Relaxed structures from a DFT study of the CsCl-type RhAl(110) / C11b WSi2(110) junction

They can include metastable forms and reference structures, such as a clean host or a free molecule. Learned potentials proposed many of the starting structures, and made any amorphous part.

The stack (Al55Rh55Si80W40), relaxed in r2SCAN under constraints:
230
Lattice="8.9824 0 0 0.5511 15.5734 0 0 0 33" pbc="T T F"
Al 4.491 0 6.5
Rh 6.966 0.708 6.5
Al 0.458 1.416 6.5
Rh 2.933 2.124 6.5
Al 5.408 2.832 6.5
Rh 7.883 3.539 6.5
Al 1.375 4.247 6.5
Rh 3.85 4.955 6.5
Al 6.325 5.663 6.5
Rh 8.8 6.371 6.5
Al 2.292 7.079 6.5
Rh 4.767 7.787 6.5
Al 7.242 8.495 6.5
Rh 0.734 9.202 6.5
Al 3.209 9.91 6.5
Rh 5.684 10.618 6.5
Al 8.158 11.326 6.5
Rh 1.651 12.034 6.5
Al 4.126 12.742 6.5
Rh 6.6 13.45 6.5
Al 9.075 14.158 6.5
Rh 2.568 14.866 6.5
Rh 0 0 8.597
Al 2.475 0.708 8.597
Rh 4.95 1.416 8.597
Al 7.424 2.124 8.597
Rh 0.917 2.832 8.597
Al 3.392 3.539 8.597
Rh 5.866 4.247 8.597
Al 8.341 4.955 8.597
Rh 1.834 5.663 8.597
Al 4.308 6.371 8.597
Rh 6.783 7.079 8.597
Al 0.276 7.787 8.597
Rh 2.75 8.495 8.597
Al 5.225 9.202 8.597
Rh 7.7 9.91 8.597
Al 1.192 10.618 8.597
Rh 3.667 11.326 8.597
Al 6.142 12.034 8.597
Rh 8.617 12.742 8.597
Al 2.109 13.45 8.597
Rh 4.584 14.158 8.597
Al 7.059 14.866 8.597
Rh 6.968 0.705 10.683
Al 0.451 1.415 10.686
Rh 2.932 2.124 10.692
Al 5.417 2.832 10.684
Rh 7.882 3.541 10.682
Al 1.382 4.251 10.67
Rh 3.868 4.96 10.687
Al 6.33 5.661 10.68
Rh 8.812 6.377 10.684
Al 2.296 7.071 10.665
Rh 4.751 7.781 10.703
Al 7.235 8.495 10.664
Rh 0.738 9.21 10.694
Al 3.208 9.912 10.686
Rh 5.679 10.612 10.696
Al 8.166 11.327 10.665
Rh 1.665 12.043 10.705
Al 4.12 12.754 10.667
Rh 6.589 13.444 10.685
Al 9.072 14.161 10.683
Rh 2.55 14.865 10.693
Al 5.035 15.571 10.673
Rh 4.962 1.395 12.741
Rh 0.907 2.859 12.743
Rh 8.939 0.004 12.789
Al 2.435 0.677 12.777
Al 7.426 2.126 12.837
Al 3.434 3.578 12.753
Rh 5.915 4.248 12.785
Al 8.359 4.975 12.773
Rh 1.869 5.662 12.771
Rh 6.747 7.106 12.751
Al 9.249 7.829 12.771
Rh 2.724 8.463 12.778
Al 5.204 9.144 12.81
Rh 7.702 9.911 12.762
Al 1.21 10.675 12.812
Rh 3.689 11.363 12.778
Al 6.148 11.997 12.771
Rh 8.651 12.717 12.756
Rh 4.545 14.165 12.78
Al 7.039 14.843 12.773
Al 4.316 6.347 12.89
Al 2.1 13.487 12.898
Al 3.21 9.913 14.642
Rh 2.947 2.146 14.688
Rh 8.717 6.498 14.746
Al 7.219 8.515 14.844
Al 8.173 11.302 14.849
Rh 6.671 13.316 14.755
Rh 6.816 0.55 14.922
Al 0.336 1.554 14.858
Al 5.538 2.714 14.856
Rh 8.036 3.697 14.942
Al 1.473 4.333 14.9
Al 6.318 5.738 14.891
Al 2.124 7.033 14.922
Rh 0.744 9.304 14.941
Rh 5.671 10.516 14.913
Al 4.277 12.786 14.926
Al 9.072 14.087 14.886
Al 4.933 15.496 14.908
Rh 4.011 4.753 14.997
Rh 1.919 12.051 15.144
Rh 2.371 15.124 15.069
Rh 4.471 7.764 15.166
Si 7.606 7.196 17.041
Si 7.467 4.684 17.138
Si 7.743 12.565 17.063
Si 7.869 15.074 17.115
Si 5.175 0.818 17.213
W 2.896 2.073 17.188
Si 0.633 3.364 17.19
Si 3.006 4.728 17.184
Si 0.874 8.51 17.22
Si 5.462 8.612 17.202
W 3.182 9.881 17.203
W 7.676 9.885 17.194
Si 0.913 11.161 17.184
Si 5.486 11.242 17.219
Si 3.251 12.514 17.245
Si 3.365 15.017 17.23
Si 0.6 0.697 17.273
W 7.388 2.097 17.285
Si 5.2 3.484 17.278
W 0.823 5.984 17.31
Si 3.114 7.242 17.253
W 5.542 13.772 17.316
W 5.288 6.003 17.361
W 1.077 13.762 17.365
W 6.191 0.144 19.513
W 1.714 0.15 19.527
Si 3.992 1.448 19.478
Si 8.477 1.445 19.497
Si 1.818 2.736 19.472
Si 6.314 2.742 19.497
W 4.095 4.035 19.523
W 8.604 4.041 19.508
Si 1.903 5.336 19.506
Si 6.408 5.353 19.502
Si 4.207 6.641 19.522
Si 8.685 6.633 19.473
W 2 7.942 19.507
W 6.492 7.953 19.518
Si 4.281 9.232 19.461
Si 8.758 9.225 19.471
Si 2.081 10.525 19.459
Si 6.59 10.535 19.472
W 4.364 11.817 19.508
W 8.855 11.807 19.518
Si 2.157 13.116 19.523
Si 6.662 13.125 19.478
Si 4.463 14.421 19.517
Si 8.938 14.408 19.502
Si 0.62 0.796 21.773
Si 5.109 0.792 21.764
W 2.906 2.093 21.79
W 7.398 2.093 21.785
Si 0.704 3.394 21.762
Si 5.192 3.39 21.771
Si 3.005 4.686 21.78
Si 7.502 4.687 21.776
W 0.799 5.989 21.783
W 5.291 5.982 21.787
Si 3.084 7.29 21.775
Si 7.578 7.288 21.769
Si 0.899 8.583 21.765
Si 5.392 8.581 21.758
W 3.182 9.879 21.782
W 7.674 9.879 21.781
Si 0.973 11.177 21.758
Si 5.466 11.175 21.765
Si 3.28 12.467 21.776
Si 7.77 12.47 21.769
W 1.074 13.776 21.788
W 5.567 13.769 21.786
Si 3.359 15.073 21.782
Si 7.846 15.072 21.778
W 1.716 0.146 24.05
W 6.207 0.146 24.05
Si 3.997 1.447 24.05
Si 8.489 1.447 24.05
Si 1.818 2.738 24.05
Si 6.309 2.738 24.05
W 4.099 4.039 24.05
W 8.59 4.039 24.05
Si 1.89 5.34 24.05
Si 6.381 5.34 24.05
Si 4.201 6.631 24.05
Si 8.692 6.631 24.05
W 1.991 7.932 24.05
W 6.483 7.932 24.05
Si 4.273 9.233 24.05
Si 8.764 9.233 24.05
Si 2.093 10.525 24.05
Si 6.584 10.525 24.05
W 4.375 11.826 24.05
W 8.866 11.826 24.05
Si 2.165 13.127 24.05
Si 6.656 13.127 24.05
Si 4.476 14.418 24.05
Si 8.968 14.418 24.05
Si 0.626 0.791 26.327
Si 5.117 0.791 26.327
W 2.907 2.092 26.327
W 7.399 2.092 26.327
Si 0.698 3.393 26.327
Si 5.189 3.393 26.327
Si 3.009 4.685 26.327
Si 7.5 4.685 26.327
W 0.8 5.986 26.327
W 5.291 5.986 26.327
Si 3.081 7.287 26.327
Si 7.572 7.287 26.327
Si 0.901 8.578 26.327
Si 5.393 8.578 26.327
W 3.183 9.879 26.327
W 7.674 9.879 26.327
Si 0.973 11.18 26.327
Si 5.465 11.18 26.327
Si 3.285 12.471 26.327
Si 7.776 12.471 26.327
W 1.075 13.772 26.327
W 5.566 13.772 26.327
Si 3.357 15.073 26.327
Si 7.848 15.073 26.327

The stack (Al55Rh55Si80W40), relaxed in r2SCAN under constraints:
230
Lattice="8.9824 0 0 0.5511 15.5734 0 0 0 33" pbc="T T F"
Al 4.491 0 6.5
Rh 6.966 0.708 6.5
Al 0.458 1.416 6.5
Rh 2.933 2.124 6.5
Al 5.408 2.832 6.5
Rh 7.883 3.539 6.5
Al 1.375 4.247 6.5
Rh 3.85 4.955 6.5
Al 6.325 5.663 6.5
Rh 8.8 6.371 6.5
Al 2.292 7.079 6.5
Rh 4.767 7.787 6.5
Al 7.242 8.495 6.5
Rh 0.734 9.202 6.5
Al 3.209 9.91 6.5
Rh 5.684 10.618 6.5
Al 8.158 11.326 6.5
Rh 1.651 12.034 6.5
Al 4.126 12.742 6.5
Rh 6.6 13.45 6.5
Al 9.075 14.158 6.5
Rh 2.568 14.866 6.5
Rh 0 0 8.597
Al 2.475 0.708 8.597
Rh 4.95 1.416 8.597
Al 7.424 2.124 8.597
Rh 0.917 2.832 8.597
Al 3.392 3.539 8.597
Rh 5.866 4.247 8.597
Al 8.341 4.955 8.597
Rh 1.834 5.663 8.597
Al 4.308 6.371 8.597
Rh 6.783 7.079 8.597
Al 0.276 7.787 8.597
Rh 2.75 8.495 8.597
Al 5.225 9.202 8.597
Rh 7.7 9.91 8.597
Al 1.192 10.618 8.597
Rh 3.667 11.326 8.597
Al 6.142 12.034 8.597
Rh 8.617 12.742 8.597
Al 2.109 13.45 8.597
Rh 4.584 14.158 8.597
Al 7.059 14.866 8.597
Rh 6.952 0.7 10.704
Al 0.451 1.415 10.665
Rh 2.938 2.131 10.695
Al 5.408 2.831 10.686
Rh 7.878 3.532 10.695
Al 1.382 4.248 10.664
Rh 3.865 4.963 10.703
Al 6.32 5.673 10.666
Rh 8.788 6.366 10.684
Al 2.287 7.081 10.682
Rh 4.749 7.784 10.689
Al 7.234 8.492 10.671
Rh 0.735 9.201 10.682
Al 3.2 9.91 10.686
Rh 5.684 10.619 10.693
Al 8.167 11.327 10.686
Rh 1.65 12.037 10.683
Al 4.134 12.745 10.673
Rh 6.619 13.452 10.692
Al 9.08 14.154 10.683
Rh 2.579 14.871 10.685
Al 5.047 15.563 10.666
Rh 7.712 9.886 12.743
Rh 3.657 11.35 12.743
Rh 8.948 0.026 12.754
Al 2.468 0.749 12.771
Rh 4.927 1.381 12.778
Al 7.405 2.066 12.811
Rh 0.917 2.832 12.761
Al 3.412 3.598 12.811
Rh 5.89 4.282 12.777
Al 8.348 4.915 12.77
Rh 1.868 5.637 12.753
Rh 6.746 7.083 12.774
Al 9.239 7.765 12.773
Rh 2.703 8.496 12.787
Al 5.183 9.166 12.761
Al 1.194 10.619 12.84
Al 6.185 12.068 12.769
Rh 8.664 12.739 12.791
Al 2.13 13.472 12.775
Rh 4.623 14.154 12.778
Al 4.3 6.401 12.893
Al 7.068 14.832 12.898
Al 5.409 2.833 14.641
Rh 8.876 6.24 14.749
Rh 5.681 10.609 14.688
Al 0.441 1.44 14.846
Al 1.394 4.226 14.846
Rh 2.494 15.001 14.75
Rh 2.946 2.229 14.926
Rh 7.872 3.439 14.927
Al 6.485 5.708 14.924
Al 2.293 7.005 14.89
Al 7.138 8.409 14.904
Rh 0.58 9.038 14.935
Al 3.081 10.035 14.858
Al 8.292 11.193 14.859
Rh 1.813 12.199 14.938
Al 4.238 12.824 14.906
Al 9.077 14.232 14.891
Al 4.883 15.532 14.925
Rh 4.591 8.006 15.023
Rh 6.79 13.204 15.049
Rh 6.686 0.69 15.156
Rh 4.133 4.977 15.157
Si 0.851 0.151 17.05
Si 0.989 5.521 17.051
Si 1.123 8.031 17.13
Si 1.27 13.215 17.131
Si 5.343 0.201 17.25
Si 3.104 1.471 17.221
Si 7.685 1.56 17.195
W 0.919 2.835 17.194
W 5.411 2.836 17.203
Si 3.136 4.11 17.194
Si 7.718 4.202 17.22
Si 5.591 7.983 17.202
Si 7.959 9.351 17.198
W 5.687 10.627 17.187
Si 3.413 11.897 17.198
Si 5.781 13.268 17.215
Si 5.48 5.474 17.251
W 7.771 6.731 17.313
Si 3.388 9.23 17.279
W 1.196 10.623 17.285
Si 7.986 12.02 17.271
W 3.602 14.517 17.313
W 3.306 6.716 17.364
W 8.068 14.532 17.365
W 4.229 0.9 19.508
W 8.721 0.911 19.52
Si 2.004 2.182 19.472
Si 6.511 2.191 19.461
Si 4.311 3.484 19.46
Si 8.818 3.492 19.471
W 2.102 4.763 19.518
W 6.593 4.775 19.508
Si 4.387 6.075 19.523
Si 8.891 6.083 19.475
Si 2.185 7.364 19.503
Si 6.691 7.379 19.51
W 4.497 8.682 19.526
W 8.971 8.675 19.51
Si 2.277 9.975 19.498
Si 6.774 9.98 19.474
Si 4.599 11.268 19.476
Si 9.096 11.272 19.497
W 2.402 12.572 19.511
W 6.878 12.566 19.526
Si 4.681 13.868 19.513
Si 9.188 13.883 19.504
Si 2.482 15.164 19.476
Si 6.987 15.174 19.524
Si 0.824 0.246 21.77
Si 5.313 0.249 21.777
Si 3.127 1.541 21.766
Si 7.62 1.54 21.759
W 0.92 2.837 21.782
W 5.411 2.837 21.782
Si 3.202 4.135 21.759
Si 7.695 4.134 21.766
Si 1.016 5.428 21.77
Si 5.509 5.426 21.776
W 3.303 6.734 21.788
W 7.795 6.728 21.785
Si 1.091 8.03 21.777
Si 5.588 8.031 21.782
Si 3.401 9.327 21.772
Si 7.889 9.323 21.763
W 1.195 10.624 21.785
W 5.687 10.624 21.791
Si 3.484 11.925 21.764
Si 7.973 11.921 21.773
Si 1.299 13.218 21.778
Si 5.785 13.217 21.781
W 3.578 14.521 21.786
W 8.07 14.514 21.788
W 4.219 0.891 24.051
W 8.71 0.891 24.051
Si 2.01 2.192 24.051
Si 6.501 2.192 24.051
Si 4.321 3.483 24.051
Si 8.812 3.483 24.051
W 2.111 4.784 24.051
W 6.603 4.784 24.051
Si 4.393 6.085 24.051
Si 8.884 6.085 24.051
Si 2.213 7.377 24.051
Si 6.704 7.377 24.051
W 4.495 8.678 24.051
W 8.986 8.678 24.051
Si 2.285 9.979 24.051
Si 6.776 9.979 24.051
Si 4.597 11.27 24.051
Si 9.088 11.27 24.051
W 2.387 12.571 24.051
W 6.878 12.571 24.051
Si 4.669 13.872 24.051
Si 9.16 13.872 24.051
Si 2.489 15.163 24.051
Si 6.98 15.163 24.051
Si 0.818 0.245 26.328
Si 5.309 0.245 26.328
Si 3.129 1.537 26.328
Si 7.62 1.537 26.328
W 0.92 2.838 26.328
W 5.411 2.838 26.328
Si 3.201 4.139 26.328
Si 7.693 4.139 26.328
Si 1.021 5.43 26.328
Si 5.513 5.43 26.328
W 3.303 6.731 26.328
W 7.794 6.731 26.328
Si 1.094 8.032 26.328
Si 5.585 8.032 26.328
Si 3.405 9.323 26.328
Si 7.896 9.323 26.328
W 1.195 10.624 26.328
W 5.686 10.624 26.328
Si 3.477 11.925 26.328
Si 7.968 11.925 26.328
Si 1.297 13.217 26.328
Si 5.788 13.217 26.328
W 3.579 14.518 26.328
W 8.07 14.518 26.328

The stack (Al55Rh55Si80W40), relaxed in r2SCAN under constraints:
230
Lattice="8.9824 0 0 0.5511 15.5734 0 0 0 33" pbc="T T F"
Al 4.491 0 6.5
Rh 6.966 0.708 6.5
Al 0.458 1.416 6.5
Rh 2.933 2.124 6.5
Al 5.408 2.832 6.5
Rh 7.883 3.539 6.5
Al 1.375 4.247 6.5
Rh 3.85 4.955 6.5
Al 6.325 5.663 6.5
Rh 8.8 6.371 6.5
Al 2.292 7.079 6.5
Rh 4.767 7.787 6.5
Al 7.242 8.495 6.5
Rh 0.734 9.202 6.5
Al 3.209 9.91 6.5
Rh 5.684 10.618 6.5
Al 8.158 11.326 6.5
Rh 1.651 12.034 6.5
Al 4.126 12.742 6.5
Rh 6.6 13.45 6.5
Al 9.075 14.158 6.5
Rh 2.568 14.866 6.5
Rh 0 0 8.597
Al 2.475 0.708 8.597
Rh 4.95 1.416 8.597
Al 7.424 2.124 8.597
Rh 0.917 2.832 8.597
Al 3.392 3.539 8.597
Rh 5.866 4.247 8.597
Al 8.341 4.955 8.597
Rh 1.834 5.663 8.597
Al 4.308 6.371 8.597
Rh 6.783 7.079 8.597
Al 0.276 7.787 8.597
Rh 2.75 8.495 8.597
Al 5.225 9.202 8.597
Rh 7.7 9.91 8.597
Al 1.192 10.618 8.597
Rh 3.667 11.326 8.597
Al 6.142 12.034 8.597
Rh 8.617 12.742 8.597
Al 2.109 13.45 8.597
Rh 4.584 14.158 8.597
Al 7.059 14.866 8.597
Al 4.5 0.001 10.686
Rh 6.965 0.71 10.683
Al 0.467 1.42 10.673
Rh 2.951 2.125 10.693
Al 5.412 2.829 10.683
Rh 7.894 3.545 10.685
Al 1.38 4.237 10.667
Rh 3.835 4.947 10.705
Al 6.318 5.662 10.665
Rh 8.805 6.377 10.695
Al 2.293 7.079 10.686
Rh 4.763 7.779 10.695
Al 7.248 8.495 10.664
Rh 0.749 9.209 10.703
Al 3.204 9.92 10.666
Rh 5.671 10.613 10.684
Al 8.153 11.329 10.681
Rh 1.633 12.031 10.688
Al 4.119 12.739 10.67
Rh 6.601 13.448 10.682
Al 9.067 14.158 10.685
Rh 2.568 14.866 10.693
Rh 8.972 0.023 12.742
Rh 4.596 14.133 12.743
Al 2.516 0.741 12.772
Rh 4.996 1.413 12.79
Al 7.445 2.144 12.773
Rh 0.956 2.828 12.78
Rh 5.832 4.272 12.755
Al 8.334 4.995 12.771
Rh 1.81 5.629 12.779
Al 4.29 6.313 12.812
Rh 6.784 7.079 12.761
Al 0.296 7.844 12.81
Rh 2.775 8.529 12.778
Al 5.232 9.162 12.772
Rh 7.734 9.883 12.752
Rh 3.631 11.331 12.773
Al 6.124 12.012 12.773
Rh 8.57 12.742 12.786
Al 2.067 13.413 12.758
Al 7.061 14.864 12.838
Al 3.401 3.503 12.899
Al 1.184 10.645 12.891
Al 2.295 7.079 14.642
Rh 5.762 10.489 14.75
Rh 2.559 14.851 14.687
Rh 7.809 3.67 14.751
Al 6.308 5.687 14.846
Al 7.261 8.475 14.846
Rh 7.121 0.865 14.932
Al 0.568 1.5 14.908
Al 5.409 2.904 14.89
Al 1.214 4.214 14.925
Rh 8.812 6.477 14.926
Rh 4.758 7.688 14.927
Al 3.368 9.966 14.924
Al 8.162 11.252 14.889
Al 4.026 12.662 14.903
Rh 6.451 13.291 14.934
Al 8.953 14.28 14.858
Al 5.174 15.438 14.857
Rh 1.483 12.243 15.014
Rh 3.127 1.868 15.057
Rh 3.571 4.937 15.156
Rh 1.02 9.224 15.158
Si 6.592 1.891 17.129
Si 6.723 4.401 17.05
Si 6.86 9.769 17.053
Si 6.995 12.28 17.129
Si 8.737 0.574 17.204
Si 2.119 1.944 17.22
Si 2.231 4.448 17.248
Si 8.975 5.72 17.222
Si 4.574 5.809 17.196
W 2.3 7.085 17.204
W 6.79 7.085 17.195
Si 9.007 8.358 17.194
Si 4.605 8.452 17.219
Si 2.48 12.232 17.197
Si 4.849 13.602 17.2
W 2.58 14.881 17.188
Si 4.326 0.696 17.27
W 8.924 3.194 17.315
Si 2.369 9.721 17.252
W 4.661 10.981 17.313
Si 9.261 13.48 17.279
W 7.071 14.872 17.286
W 4.407 3.208 17.367
W 9.179 10.966 17.363
W 3.216 1.241 19.526
W 7.723 1.248 19.513
Si 1.02 2.544 19.515
Si 5.527 2.558 19.504
Si 3.325 3.849 19.524
Si 7.803 3.84 19.477
W 1.118 5.148 19.508
W 5.61 5.159 19.52
Si 3.4 6.439 19.461
Si 7.875 6.431 19.473
Si 1.2 7.732 19.461
Si 5.707 7.741 19.472
W 3.483 9.023 19.509
W 7.973 9.012 19.519
Si 1.276 10.324 19.523
Si 5.78 10.332 19.475
Si 3.58 11.628 19.51
Si 8.057 11.613 19.503
W 1.386 12.93 19.526
W 5.861 12.924 19.509
Si 3.663 14.228 19.474
Si 8.15 14.224 19.498
Si 1.489 15.517 19.477
Si 5.986 15.521 19.497
Si 4.31 0.595 21.773
Si 8.804 0.599 21.765
Si 2.123 1.891 21.782
Si 6.619 1.893 21.779
W 4.408 3.188 21.789
W 8.898 3.195 21.786
Si 2.201 4.497 21.778
Si 6.694 4.494 21.771
Si 4.508 5.787 21.759
Si 8.998 5.789 21.766
W 2.299 7.085 21.783
W 6.79 7.086 21.782
Si 4.583 8.381 21.766
Si 9.072 8.383 21.759
Si 2.397 9.674 21.777
Si 6.886 9.676 21.77
W 4.683 10.975 21.785
W 9.173 10.982 21.788
Si 2.476 12.278 21.782
Si 6.962 12.277 21.778
Si 4.778 13.571 21.764
Si 9.272 13.574 21.773
W 2.575 14.872 21.791
W 7.066 14.871 21.786
W 3.214 1.244 24.051
W 7.705 1.244 24.051
Si 1.005 2.545 24.051
Si 5.496 2.545 24.051
Si 3.316 3.836 24.051
Si 7.807 3.836 24.051
W 1.106 5.137 24.051
W 5.598 5.137 24.051
Si 3.388 6.438 24.051
Si 7.879 6.438 24.051
Si 1.208 7.729 24.051
Si 5.699 7.729 24.051
W 3.49 9.03 24.051
W 7.981 9.03 24.051
Si 1.28 10.331 24.051
Si 5.771 10.331 24.051
Si 3.591 11.623 24.051
Si 8.083 11.623 24.051
W 1.382 12.924 24.051
W 5.873 12.924 24.051
Si 3.664 14.225 24.051
Si 8.155 14.225 24.051
Si 1.484 15.516 24.051
Si 5.975 15.516 24.051
Si 4.304 0.598 26.329
Si 8.795 0.598 26.329
Si 2.124 1.889 26.329
Si 6.615 1.889 26.329
W 4.406 3.19 26.329
W 8.897 3.19 26.329
Si 2.196 4.491 26.329
Si 6.688 4.491 26.329
Si 4.508 5.783 26.329
Si 8.999 5.783 26.329
W 2.298 7.084 26.329
W 6.789 7.084 26.329
Si 4.58 8.385 26.329
Si 9.071 8.385 26.329
Si 2.4 9.676 26.329
Si 6.891 9.676 26.329
W 4.681 10.977 26.329
W 9.173 10.977 26.329
Si 2.472 12.278 26.329
Si 6.963 12.278 26.329
Si 4.783 13.569 26.329
Si 9.274 13.569 26.329
W 2.574 14.87 26.329
W 7.065 14.87 26.329

The stack (Al54Rh54Si80W40), relaxed in r2SCAN under constraints:
228
Lattice="8.9824 0 0 0.5511 15.5734 0 0 0 33" pbc="T T F"
Al 4.491 0 6.5
Rh 6.966 0.708 6.5
Al 0.458 1.416 6.5
Rh 2.933 2.124 6.5
Al 5.408 2.832 6.5
Rh 7.883 3.539 6.5
Al 1.375 4.247 6.5
Rh 3.85 4.955 6.5
Al 6.325 5.663 6.5
Rh 8.8 6.371 6.5
Al 2.292 7.079 6.5
Rh 4.767 7.787 6.5
Al 7.242 8.495 6.5
Rh 0.734 9.202 6.5
Al 3.209 9.91 6.5
Rh 5.684 10.618 6.5
Al 8.158 11.326 6.5
Rh 1.651 12.034 6.5
Al 4.126 12.742 6.5
Rh 6.6 13.45 6.5
Al 9.075 14.158 6.5
Rh 2.568 14.866 6.5
Rh 0 0 8.597
Al 2.475 0.708 8.597
Rh 4.95 1.416 8.597
Al 7.424 2.124 8.597
Rh 0.917 2.832 8.597
Al 3.392 3.539 8.597
Rh 5.866 4.247 8.597
Al 8.341 4.955 8.597
Rh 1.834 5.663 8.597
Al 4.308 6.371 8.597
Rh 6.783 7.079 8.597
Al 0.276 7.787 8.597
Rh 2.75 8.495 8.597
Al 5.225 9.202 8.597
Rh 7.7 9.91 8.597
Al 1.192 10.618 8.597
Rh 3.667 11.326 8.597
Al 6.142 12.034 8.597
Rh 8.617 12.742 8.597
Al 2.109 13.45 8.597
Rh 4.584 14.158 8.597
Al 7.059 14.866 8.597
Al 4.514 -0.001 10.663
Rh 7.002 0.715 10.692
Al 0.472 1.462 10.695
Rh 2.935 2.122 10.69
Al 5.416 2.837 10.686
Rh 7.873 3.547 10.692
Al 1.384 4.262 10.689
Rh 3.872 4.954 10.694
Al 6.308 5.67 10.692
Rh 8.79 6.367 10.673
Al 2.302 7.086 10.669
Rh 4.756 7.782 10.675
Al 7.233 8.483 10.676
Rh 0.734 9.199 10.686
Al 3.198 9.888 10.69
Rh 5.67 10.619 10.681
Al 8.159 11.3 10.66
Rh 1.635 12.019 10.694
Al 4.116 12.731 10.667
Rh 6.616 13.452 10.682
Al 9.091 14.163 10.681
Rh 2.58 14.86 10.691
Rh 5.028 1.376 12.742
Rh 1.852 5.687 12.713
Rh 6.776 7.08 12.744
Rh 7.716 9.892 12.749
Al 6.142 12.064 12.742
Rh 4.62 14.144 12.748
Rh 0.062 0.047 12.765
Al 2.503 0.683 12.776
Rh 0.917 2.898 12.805
Al 3.389 3.495 12.796
Rh 5.834 4.251 12.801
Al 8.296 4.984 12.787
Al 0.295 7.722 12.764
Rh 2.781 8.483 12.763
Al 5.225 9.185 12.793
Rh 3.609 11.328 12.764
Rh 8.611 12.692 12.751
Al 2.116 13.388 12.786
Al 7.118 14.903 12.794
Al 7.463 2.17 12.88
Al 1.179 10.515 12.924
Al 4.249 6.4 12.988
Al 9.146 14.147 14.611
Rh 5.643 10.755 14.723
Rh 3.078 1.862 14.802
Al 7.666 8.419 14.847
Al 3.222 9.807 14.845
Al 8.05 11.271 14.847
Al 4.113 12.706 14.814
Al 5.128 15.486 14.831
Al 0.619 1.647 14.911
Al 5.463 2.741 14.85
Al 0.987 5.299 14.901
Al 6.029 5.674 14.879
Rh 6.684 13.507 14.947
Rh 2.615 14.741 14.881
Rh 7.78 3.817 15.047
Rh 3.537 4.65 14.992
Rh 7.286 0.674 15.064
Rh 1.201 7.987 15.12
Rh 5.269 7.996 15.07
Rh 1.472 12.046 15.06
Si 4.55 11.225 16.954
Si 4.186 1.027 17.115
Si 4.287 3.538 17.075
Si 2.18 4.85 17.102
Si 6.657 7.369 17.1
Si 9.006 8.709 17.083
Si 9.089 11.261 17.141
Si 6.88 15.216 17.1
Si 8.649 0.975 17.199
Si 8.832 3.516 17.154
Si 6.616 4.763 17.18
W 8.881 6.098 17.181
Si 2.218 7.383 17.181
Si 4.417 8.682 17.151
W 6.79 9.999 17.159
Si 6.817 12.545 17.158
Si 2.432 12.627 17.157
W 4.638 13.936 17.16
W 9.139 13.928 17.162
Si 2.438 15.251 17.211
W 1.977 2.206 17.273
W 6.481 2.244 17.301
W 4.43 6.115 17.262
W 2.247 10 17.263
Si 3.09 1.581 19.44
Si 0.984 5.473 19.393
Si 5.48 5.47 19.438
Si 3.304 6.759 19.445
Si 7.798 6.762 19.417
W 5.602 8.077 19.439
Si 3.381 9.372 19.431
Si 7.874 9.361 19.402
Si 1.187 10.66 19.44
Si 5.675 10.651 19.378
W 3.472 11.971 19.45
W 7.963 11.964 19.422
Si 1.259 13.255 19.404
Si 5.74 13.251 19.41
Si 3.567 14.561 19.431
Si 8.04 14.555 19.403
W 0.788 0.267 19.471
W 5.287 0.264 19.466
Si 7.57 1.575 19.461
Si 0.894 2.872 19.465
Si 5.376 2.872 19.452
W 3.18 4.166 19.468
W 7.682 4.167 19.48
W 1.094 8.063 19.457
Si 4.203 0.923 21.712
Si 8.691 0.92 21.721
W 1.998 2.22 21.735
W 6.487 2.226 21.737
Si 4.28 3.525 21.716
Si 8.775 3.525 21.72
Si 2.094 4.82 21.704
Si 6.589 4.82 21.713
W 4.386 6.12 21.727
W 8.876 6.119 21.727
Si 2.177 7.417 21.706
Si 6.674 7.42 21.703
Si 4.487 8.712 21.704
Si 8.974 8.713 21.705
W 2.275 10.01 21.724
W 6.768 10.015 21.711
Si 4.563 11.309 21.699
Si 9.049 11.313 21.706
Si 2.375 12.603 21.695
Si 6.865 12.604 21.697
W 4.658 13.901 21.721
W 9.145 13.9 21.721
Si 2.449 15.2 21.712
Si 6.94 15.201 21.704
W 0.807 0.278 23.989
W 5.298 0.278 23.989
Si 3.089 1.579 23.989
Si 7.58 1.579 23.989
Si 0.909 2.87 23.989
Si 5.4 2.87 23.989
W 3.19 4.171 23.989
W 7.682 4.171 23.989
Si 0.981 5.472 23.989
Si 5.472 5.472 23.989
Si 3.292 6.763 23.989
Si 7.783 6.763 23.989
W 1.083 8.064 23.989
W 5.574 8.064 23.989
Si 3.364 9.365 23.989
Si 7.855 9.365 23.989
Si 1.184 10.657 23.989
Si 5.676 10.657 23.989
W 3.466 11.958 23.989
W 7.957 11.958 23.989
Si 1.256 13.259 23.989
Si 5.748 13.259 23.989
Si 3.568 14.55 23.989
Si 8.059 14.55 23.989
Si 4.208 0.923 26.266
Si 8.7 0.923 26.266
W 1.999 2.224 26.266
W 6.49 2.224 26.266
Si 4.28 3.525 26.266
Si 8.772 3.525 26.266
Si 2.101 4.817 26.266
Si 6.592 4.817 26.266
W 4.382 6.118 26.266
W 8.873 6.118 26.266
Si 2.173 7.419 26.266
Si 6.664 7.419 26.266
Si 4.484 8.71 26.266
Si 8.975 8.71 26.266
W 2.274 10.011 26.266
W 6.766 10.011 26.266
Si 4.556 11.312 26.266
Si 9.047 11.312 26.266
Si 2.376 12.603 26.266
Si 6.867 12.603 26.266
W 4.658 13.904 26.266
W 9.149 13.904 26.266
Si 2.448 15.205 26.266
Si 6.939 15.205 26.266
